Relaxed structures: YZr3Al8

In YZr3Al8, one Zr atom in 12 (next to 12 Al and 4 Zr) was replaced by Na, Sc or Nb. All runs used one cell of 48 atoms, in which the atoms and the lattice relaxed.

YZr3Al8 (R3m), relaxed in PBEsol:
{"group": "R3m", "cell": {"a": 5.333, "c": 26.188}, "sites": [["Al", "3a", 0, 0, 0.3123], ["Al", "3a", 0, 0, 0.8128], ["Al", "9b", 0.0008, 0.5004, 0.0642], ["Al", "9b", 0.1675, 0.335, 0.8946], ["Y", "3a", 0, 0, 0.0001], ["Zr", "3a", 0, 0, 0.1263], ["Zr", "3a", 0, 0, 0.5006], ["Zr", "3a", 0, 0, 0.6232]]}

YZr3Al8 (R3m), relaxed in HSE06:
{"group": "R3m", "cell": {"a": 5.357, "c": 26.328}, "sites": [["Al", "3a", 0, 0, 0.3122], ["Al", "3a", 0, 0, 0.8128], ["Al", "9b", 0.0008, 0.5004, 0.0643], ["Al", "9b", 0.1676, 0.3352, 0.8945], ["Y", "3a", 0, 0, 0.0002], ["Zr", "3a", 0, 0, 0.1263], ["Zr", "3a", 0, 0, 0.5007], ["Zr", "3a", 0, 0, 0.6228]]}

YZr3Al8 (R3m), relaxed in HISS:
{"group": "R3m", "cell": {"a": 5.348, "c": 26.29}, "sites": [["Al", "3a", 0, 0, 0.3122], ["Al", "3a", 0, 0, 0.8128], ["Al", "9b", 0.0008, 0.5004, 0.0644], ["Al", "9b", 0.1676, 0.3353, 0.8945], ["Y", "3a", 0, 0, 0.0002], ["Zr", "3a", 0, 0, 0.1263], ["Zr", "3a", 0, 0, 0.5007], ["Zr", "3a", 0, 0, 0.6228]]}

Na substituting for Zr (next to 12 Al and 4 Zr) in YZr3Al8 (R3m), 1 in 12, relaxed in r2SCAN:
{"group": "R3m", "cell": {"a": 10.743, "c": 26.364}, "sites": [["Al", "3a", 0, 0, 0.1879], ["Al", "3a", 0, 0, 0.6871], ["Al", "9b", 0.0011, 0.5005, 0.1876], ["Al", "9b", 0.0834, 0.1668, 0.6051], ["Al", "9b", 0.084, 0.168, 0.104], ["Al", "9b", 0.1648, 0.0824, 0.2718], ["Al", "9b", 0.1674, 0.0837, 0.769], ["Al", "9b", 0.1694, 0.3387, 0.0206], ["Al", "18c", 0.0005, 0.2496, 0.436], ["Al", "18c", 0.0796, 0.4129, 0.6045], ["Na", "3a", 0, 0, 0.0004], ["Y", "3a", 0, 0, 0.5], ["Y", "9b", 0.1667, 0.3333, 0.8333], ["Zr", "3a", 0, 0, 0.3735], ["Zr", "3a", 0, 0, 0.8772], ["Zr", "9b", 0.0007, 0.5003, 0.8768], ["Zr", "9b", 0.0008, 0.5004, 0.9993], ["Zr", "9b", 0.0022, 0.5011, 0.3739]]}

Na substituting for Zr (next to 12 Al and 4 Zr) in YZr3Al8 (R3m), 1 in 12, relaxed in PBEsol:
{"group": "R3m", "cell": {"a": 10.689, "c": 26.232}, "sites": [["Al", "3a", 0, 0, 0.3121], ["Al", "3a", 0, 0, 0.8129], ["Al", "9b", 0.0054, 0.5027, 0.8127], ["Al", "9b", 0.0824, 0.1649, 0.2282], ["Al", "9b", 0.0837, 0.1674, 0.7309], ["Al", "9b", 0.1669, 0.0834, 0.8949], ["Al", "9b", 0.1671, 0.3341, 0.6457], ["Al", "9b", 0.168, 0.084, 0.3959], ["Al", "18c", 0, 0.2538, 0.5622], ["Al", "18c", 0.0841, 0.417, 0.7306], ["Na", "3a", 0, 0, 0.4997], ["Y", "3a", 0, 0, 0], ["Y", "9b", 0.0001, 0.5001, 0], ["Zr", "3a", 0, 0, 0.1265], ["Zr", "3a", 0, 0, 0.6233], ["Zr", "9b", 0.167, 0.3341, 0.9566], ["Zr", "9b", 0.1671, 0.3342, 0.834], ["Zr", "9b", 0.1679, 0.3359, 0.4594]]}

Na substituting for Zr (next to 12 Al and 4 Zr) in YZr3Al8 (R3m), 1 in 12, relaxed in HSE06:
{"group": "R3m", "cell": {"a": 10.737, "c": 26.364}, "sites": [["Al", "3a", 0, 0, 0.1879], ["Al", "3a", 0, 0, 0.687], ["Al", "9b", 0.0015, 0.5007, 0.1876], ["Al", "9b", 0.0834, 0.1668, 0.605], ["Al", "9b", 0.0841, 0.1682, 0.104], ["Al", "9b", 0.1647, 0.0824, 0.2718], ["Al", "9b", 0.1675, 0.0838, 0.7689], ["Al", "9b", 0.1696, 0.3393, 0.0206], ["Al", "18c", 0.0004, 0.2493, 0.436], ["Al", "18c", 0.0793, 0.4126, 0.6045], ["Na", "3a", 0, 0, 0.0006], ["Y", "3a", 0, 0, 0.4999], ["Y", "9b", 0.0001, 0.5, 0.4999], ["Zr", "3a", 0, 0, 0.3735], ["Zr", "3a", 0, 0, 0.8778], ["Zr", "9b", 0.0006, 0.5003, 0.877], ["Zr", "9b", 0.001, 0.5005, 0.9992], ["Zr", "9b", 0.0026, 0.5013, 0.3739]]}

Na substituting for Zr (next to 12 Al and 4 Zr) in YZr3Al8 (R3m), 1 in 12, relaxed in HISS:
{"group": "R3m", "cell": {"a": 10.72, "c": 26.324}, "sites": [["Al", "3a", 0, 0, 0.188], ["Al", "3a", 0, 0, 0.687], ["Al", "9b", 0.0017, 0.5008, 0.1876], ["Al", "9b", 0.0834, 0.1667, 0.605], ["Al", "9b", 0.0841, 0.1683, 0.1041], ["Al", "9b", 0.1647, 0.0823, 0.2719], ["Al", "9b", 0.1675, 0.0838, 0.7688], ["Al", "9b", 0.1697, 0.3394, 0.0206], ["Al", "18c", 0.0004, 0.2492, 0.436], ["Al", "18c", 0.0791, 0.4124, 0.6044], ["Na", "3a", 0, 0, 0.0007], ["Y", "3a", 0, 0, 0.4999], ["Y", "9b", 0.0002, 0.5001, 0.4999], ["Zr", "3a", 0, 0, 0.3735], ["Zr", "3a", 0, 0, 0.878], ["Zr", "9b", 0.0006, 0.5003, 0.8769], ["Zr", "9b", 0.0009, 0.5004, 0.9992], ["Zr", "9b", 0.0024, 0.5012, 0.3739]]}

Sc substituting for Zr (next to 12 Al and 4 Zr) in YZr3Al8 (R3m), 1 in 12, relaxed in r2SCAN:
{"group": "R3m", "cell": {"a": 10.727, "c": 26.329}, "sites": [["Al", "3a", 0, 0, 0.3122], ["Al", "3a", 0, 0, 0.8128], ["Al", "9b", 0.0007, 0.5004, 0.8128], ["Al", "9b", 0.0828, 0.1656, 0.2279], ["Al", "9b", 0.0836, 0.1671, 0.7309], ["Al", "9b", 0.1665, 0.0832, 0.3974], ["Al", "9b", 0.1668, 0.3337, 0.6456], ["Al", "9b", 0.1673, 0.0837, 0.8947], ["Al", "18c", 0.0008, 0.2508, 0.5613], ["Al", "18c", 0.0837, 0.4167, 0.7308], ["Sc", "3a", 0, 0, 0.5003], ["Y", "3a", 0, 0, 0.0001], ["Y", "9b", 0, 0.5, 0.0001], ["Zr", "3a", 0, 0, 0.1265], ["Zr", "3a", 0, 0, 0.6237], ["Zr", "9b", 0.1667, 0.3335, 0.8338], ["Zr", "9b", 0.1669, 0.3338, 0.9565], ["Zr", "9b", 0.1674, 0.3349, 0.4595]]}

Sc substituting for Zr (next to 12 Al and 4 Zr) in YZr3Al8 (R3m), 1 in 12, relaxed in PBEsol:
{"group": "R3m", "cell": {"a": 10.673, "c": 26.191}, "sites": [["Al", "3a", 0, 0, 0.3128], ["Al", "3a", 0, 0, 0.8122], ["Al", "9b", 0.0008, 0.5004, 0.3128], ["Al", "9b", 0.0828, 0.1656, 0.7279], ["Al", "9b", 0.0836, 0.1671, 0.2309], ["Al", "9b", 0.1665, 0.0832, 0.8973], ["Al", "9b", 0.1668, 0.3337, 0.1456], ["Al", "9b", 0.1673, 0.0836, 0.3947], ["Al", "18c", 0.0007, 0.2509, 0.0614], ["Al", "18c", 0.0837, 0.4167, 0.2308], ["Sc", "3a", 0, 0, 0.0003], ["Y", "3a", 0, 0, 0.5001], ["Y", "9b", 0, 0.5, 0.5], ["Zr", "3a", 0, 0, 0.1238], ["Zr", "3a", 0, 0, 0.6264], ["Zr", "9b", 0.1667, 0.3335, 0.3338], ["Zr", "9b", 0.1669, 0.3338, 0.4566], ["Zr", "9b", 0.1674, 0.3348, 0.9595]]}

Sc substituting for Zr (next to 12 Al and 4 Zr) in YZr3Al8 (R3m), 1 in 12, relaxed in HSE06:
{"group": "R3m", "cell": {"a": 10.722, "c": 26.328}, "sites": [["Al", "3a", 0, 0, 0.3129], ["Al", "3a", 0, 0, 0.8121], ["Al", "9b", 0.0009, 0.5004, 0.3128], ["Al", "9b", 0.0827, 0.1655, 0.7278], ["Al", "9b", 0.0836, 0.1672, 0.231], ["Al", "9b", 0.1665, 0.0833, 0.8974], ["Al", "9b", 0.1669, 0.3338, 0.1456], ["Al", "9b", 0.1673, 0.0837, 0.3946], ["Al", "18c", 0.0008, 0.2509, 0.0613], ["Al", "18c", 0.0838, 0.4168, 0.2309], ["Sc", "3a", 0, 0, 0.0003], ["Y", "3a", 0, 0, 0.5002], ["Y", "9b", 0, 0.5, 0.5001], ["Zr", "3a", 0, 0, 0.1236], ["Zr", "3a", 0, 0, 0.6265], ["Zr", "9b", 0.1668, 0.3336, 0.3339], ["Zr", "9b", 0.1669, 0.3338, 0.4563], ["Zr", "9b", 0.1676, 0.3352, 0.9595]]}

Sc substituting for Zr (next to 12 Al and 4 Zr) in YZr3Al8 (R3m), 1 in 12, relaxed in HISS:
{"group": "R3m", "cell": {"a": 10.704, "c": 26.29}, "sites": [["Al", "3a", 0, 0, 0.1879], ["Al", "3a", 0, 0, 0.6871], ["Al", "9b", 0.0005, 0.5003, 0.1878], ["Al", "9b", 0.0832, 0.1665, 0.1025], ["Al", "9b", 0.0837, 0.1673, 0.6054], ["Al", "9b", 0.1655, 0.0827, 0.2722], ["Al", "9b", 0.1671, 0.3342, 0.0205], ["Al", "9b", 0.1672, 0.0836, 0.7689], ["Al", "18c", 0.0004, 0.2499, 0.4357], ["Al", "18c", 0.0832, 0.4157, 0.6054], ["Sc", "3a", 0, 0, 0.9997], ["Y", "3a", 0, 0, 0.4998], ["Y", "9b", 0.1667, 0.3334, 0.8332], ["Zr", "3a", 0, 0, 0.3735], ["Zr", "3a", 0, 0, 0.8764], ["Zr", "9b", 0.0002, 0.5001, 0.9994], ["Zr", "9b", 0.0005, 0.5002, 0.877], ["Zr", "9b", 0.0018, 0.5009, 0.3739]]}

Nb substituting for Zr (next to 12 Al and 4 Zr) in YZr3Al8 (R3m), 1 in 12, relaxed in r2SCAN:
{"group": "R3m", "cell": {"a": 10.694, "c": 26.288}, "sites": [["Al", "3a", 0, 0, 0.3128], ["Al", "3a", 0, 0, 0.8124], ["Al", "9b", 0.0006, 0.5003, 0.8121], ["Al", "9b", 0.0831, 0.1662, 0.7279], ["Al", "9b", 0.0835, 0.167, 0.231], ["Al", "9b", 0.1655, 0.0828, 0.8981], ["Al", "9b", 0.1673, 0.3346, 0.6462], ["Al", "9b", 0.1681, 0.084, 0.3945], ["Al", "18c", 0.0008, 0.2493, 0.061], ["Al", "18c", 0.0829, 0.4162, 0.231], ["Nb", "3a", 0, 0, 0.001], ["Y", "3a", 0, 0, 0.5001], ["Y", "9b", 0.0003, 0.5002, 0.5001], ["Zr", "3a", 0, 0, 0.1206], ["Zr", "3a", 0, 0, 0.6261], ["Zr", "9b", 0.0005, 0.5002, 0.123], ["Zr", "9b", 0.0046, 0.5023, 0.6267], ["Zr", "9b", 0.1669, 0.3339, 0.3341]]}

Nb substituting for Zr (next to 12 Al and 4 Zr) in YZr3Al8 (R3m), 1 in 12, relaxed in PBEsol:
{"group": "R3m", "cell": {"a": 10.641, "c": 26.151}, "sites": [["Al", "3a", 0, 0, 0.1875], ["Al", "3a", 0, 0, 0.6872], ["Al", "9b", 0.0013, 0.5006, 0.6872], ["Al", "9b", 0.0827, 0.1655, 0.1019], ["Al", "9b", 0.084, 0.1681, 0.6055], ["Al", "9b", 0.1662, 0.0831, 0.2721], ["Al", "9b", 0.167, 0.3339, 0.5212], ["Al", "9b", 0.167, 0.0835, 0.7691], ["Al", "18c", 0.0001, 0.2504, 0.4357], ["Al", "18c", 0.085, 0.4175, 0.6056], ["Nb", "3a", 0, 0, 0.999], ["Y", "3a", 0, 0, 0.4999], ["Y", "9b", 0.1669, 0.3337, 0.8333], ["Zr", "3a", 0, 0, 0.3739], ["Zr", "3a", 0, 0, 0.8792], ["Zr", "9b", 0.0005, 0.5003, 0.9992], ["Zr", "9b", 0.1669, 0.3338, 0.2102], ["Zr", "9b", 0.1689, 0.3378, 0.7066]]}

Nb substituting for Zr (next to 12 Al and 4 Zr) in YZr3Al8 (R3m), 1 in 12, relaxed in HSE06:
{"group": "R3m", "cell": {"a": 10.685, "c": 26.289}, "sites": [["Al", "3a", 0, 0, 0.1876], ["Al", "3a", 0, 0, 0.6872], ["Al", "9b", 0.0011, 0.5006, 0.6872], ["Al", "9b", 0.0828, 0.1656, 0.1019], ["Al", "9b", 0.0841, 0.1681, 0.6055], ["Al", "9b", 0.1661, 0.083, 0.2722], ["Al", "9b", 0.167, 0.3339, 0.5212], ["Al", "9b", 0.1671, 0.0835, 0.7689], ["Al", "18c", 0, 0.2504, 0.4356], ["Al", "18c", 0.0848, 0.4173, 0.6057], ["Nb", "3a", 0, 0, 0.9988], ["Y", "3a", 0, 0, 0.4998], ["Y", "9b", 0.1668, 0.3337, 0.8332], ["Zr", "3a", 0, 0, 0.3739], ["Zr", "3a", 0, 0, 0.8801], ["Zr", "9b", 0.0006, 0.5003, 0.9991], ["Zr", "9b", 0.1669, 0.3338, 0.2106], ["Zr", "9b", 0.1692, 0.3384, 0.7066]]}

Nb substituting for Zr (next to 12 Al and 4 Zr) in YZr3Al8 (R3m), 1 in 12, relaxed in HISS:
{"group": "R3m", "cell": {"a": 10.667, "c": 26.249}, "sites": [["Al", "3a", 0, 0, 0.3128], ["Al", "3a", 0, 0, 0.8124], ["Al", "9b", 0.0006, 0.5003, 0.8121], ["Al", "9b", 0.083, 0.1661, 0.7278], ["Al", "9b", 0.0835, 0.1671, 0.2311], ["Al", "9b", 0.1656, 0.0828, 0.8982], ["Al", "9b", 0.1672, 0.3344, 0.6462], ["Al", "9b", 0.1681, 0.084, 0.3944], ["Al", "18c", 0.0009, 0.2494, 0.061], ["Al", "18c", 0.083, 0.4163, 0.2311], ["Nb", "3a", 0, 0, 0.0011], ["Y", "3a", 0, 0, 0.5002], ["Y", "9b", 0.0003, 0.5001, 0.5002], ["Zr", "3a", 0, 0, 0.1199], ["Zr", "3a", 0, 0, 0.6261], ["Zr", "9b", 0.0005, 0.5002, 0.1228], ["Zr", "9b", 0.0052, 0.5026, 0.6268], ["Zr", "9b", 0.167, 0.3339, 0.3342]]}
